Relaxed structures: amorphous Ta84Nb16 oxide

A learned potential made each cell by melting and quenching, and DFT then relaxed it at 0 K.

A cell of the glass, with its volume free (Nb4O70Ta24), relaxed in r2SCAN+rVV10:
98
Lattice="11.0737 0 0 0 11.0737 0 0 0 11.0737" pbc="T T T"
O 5.722 5.665 0.067
O 7.268 7.944 0.311
O 2.862 6.714 0.42
O 1.923 1.934 0.489
O 8.014 1.845 0.776
O 3.635 4.027 0.799
O 4.801 8.851 0.834
O 2.239 9.67 1.078
O 3.846 0.749 1.198
Ta 0.166 2.522 1.231
Ta 6.552 9.351 1.224
O 9.249 9.738 1.217
O 8.294 5.95 1.598
O 10.438 4.138 1.733
Ta 3.193 8.094 1.782
Ta 3.457 2.505 1.854
O 10.419 1.051 2.001
O 5.45 2.488 2.173
O 7.287 10.984 2.379
Ta 7.22 2.028 2.595
O 1.529 2.96 2.623
O 1.596 7.7 2.678
O 4.142 6.75 2.806
O 8.048 3.64 2.872
O 6.705 8.372 2.937
Ta 9.351 10.655 2.94
Ta 9.346 5.221 2.957
O 10.308 6.887 3.168
O 3.744 9.407 3.236
O 10.849 9.638 3.383
O 8.728 1.259 3.913
O 3.492 2.692 3.869
O 2.343 5.197 4.234
Ta 0.476 7.948 4.192
O 10.725 4.228 4.297
O 8.472 9.767 4.464
O 6.531 2.182 4.594
Ta 1.435 3.573 4.598
Ta 3.87 6.316 4.619
O 5.094 4.841 4.716
Ta 6.863 8.8 4.748
O 8.69 5.607 4.794
O 2.493 7.877 4.981
Nb 4.936 3.013 5.139
O 5.09 7.734 5.098
Nb 3.801 9.396 5.072
O 5.647 10.157 5.164
O 1.125 1.833 5.309
O 0.055 6.619 5.541
O 2.609 10.763 5.503
Ta 8.308 1.639 5.827
O 0.221 9.209 5.776
O 4.433 1.306 6.046
O 8.807 3.341 6.025
Nb 9.988 5.212 6.106
O 7.425 7.683 6.179
O 2.902 3.335 6.284
O 9.801 0.716 6.393
O 0.781 4.348 6.448
Ta 2.405 1.218 6.608
O 3.434 6.035 6.638
O 6.912 1.019 7.045
O 5.477 3.459 7.04
O 3.822 9.027 7.175
Ta 10.692 10.203 7.156
O 8.884 9.626 7.403
Ta 2.351 4.924 7.526
O 1.077 0.387 7.643
O 9.604 6.911 7.585
Ta 5.32 1.797 7.836
O 9.858 4.479 7.934
Ta 7.953 8.051 7.97
O 3.459 1.504 8.294
O 1.162 6.111 8.525
O 6.308 9.061 8.492
O 0.124 9.049 8.64
Nb 4.497 8.798 8.806
O 8.531 2.246 8.896
O 7.288 6.54 9.002
O 3.289 4.444 9.122
Ta 10.751 7.095 9.216
O 4.218 7.035 9.296
O 5.974 1.758 9.602
Ta 9.363 3.784 9.559
O 9.074 8.342 9.659
O 3.563 10.208 9.736
O 9.159 10.985 9.788
Ta 7.674 1.034 10.217
O 9.661 5.802 10.201
O 10.765 2.904 10.476
O 7.768 4.181 10.509
Ta 3.963 5.519 10.601
Ta 10.255 9.631 10.643
O 0.621 10.914 10.633
Ta 7.61 6.085 10.841
O 0.163 7.966 10.874
O 6.687 10.611 10.856
Ta 2.503 0.002 11.041
